Relaxed point defects in RhMo2O6 (P42/mnm)

Each is one defect in a periodic cell, named by the atoms that it adds and removes. Nearby atoms may have rearranged, and its site needn't be the most stable one. Unless it was free, the lattice is the bulk crystal's, which may come from another functional.

One O vacancy (Mo16O47Rh8, net moment 1.9 μB), relaxed in r2SCAN:
71
Lattice="-9.465 0 0 0 -9.465 0 4.7325 4.7325 8.7293" pbc="T T T"
Rh -9.452 -9.452 0.02
Rh -4.726 -9.458 0
O -8.087 -8.087 0.047
O -3.355 -8.094 0.006
O -6.101 -6.101 0.003
O -1.36 -6.086 0.002
Rh -9.458 -4.726 0
O -8.094 -3.355 0.006
O -6.086 -1.36 0.002
Mo -2.36 -7.08 1.347
Mo -7.08 -2.36 1.347
Mo -2.39 -2.39 1.292
Mo -7.035 -7.035 1.381
O -5.764 -8.469 1.548
O -8.469 -5.764 1.548
O -3.744 -5.727 1.499
O -5.727 -3.744 1.499
O -0.995 -3.734 1.495
O -3.734 -0.995 1.495
O -0.95 -8.462 1.554
O -8.462 -0.95 1.554
O -1.383 -6.07 2.849
O -6.07 -1.383 2.849
O -6.12 -6.12 2.861
O -3.352 -3.352 2.865
O 1.37 -3.363 2.854
O -1.429 -1.429 2.88
O -3.363 1.37 2.854
Mo -4.717 -4.717 3.024
Mo -0.007 -4.707 3.032
Mo -4.707 -0.007 3.032
Mo -0.122 -0.122 3.052
Rh 2.263 2.263 4.199
O 0.96 -5.79 4.32
O 1.023 -1.002 4.342
O -5.79 0.96 4.32
O -1.002 1.023 4.342
Rh -2.359 -7.076 4.364
O -3.717 -5.718 4.364
O -5.718 -3.717 4.364
O -1.01 -3.736 4.375
Rh -7.076 -2.359 4.364
Rh -2.392 -2.392 4.39
O -3.736 -1.01 4.375
Mo -4.754 -4.754 5.693
Mo 0.025 -4.738 5.695
Mo -4.738 0.025 5.695
Mo -0.009 -0.009 5.674
O 1.354 1.354 5.826
O -1.366 -6.099 5.872
O -3.362 -3.362 5.915
O 1.393 -3.369 5.862
O -6.099 -1.366 5.872
O -1.361 -1.361 5.876
O -3.369 1.393 5.862
O -6.025 -6.025 5.969
O -0.996 -3.721 7.208
O 3.753 -3.699 7.242
O -3.721 -0.996 7.208
O 1 -1.003 7.202
O -1.003 1 7.202
O 3.757 0.994 7.216
O -3.699 3.753 7.242
O 0.994 3.757 7.216
Mo 2.372 2.372 7.347
Mo -2.39 -2.39 7.404
Mo 2.382 -2.36 7.392
Mo -2.36 2.382 7.392
Rh -0.005 -0.005 8.715
O 1.356 1.356 8.687
O 3.365 3.365 8.726
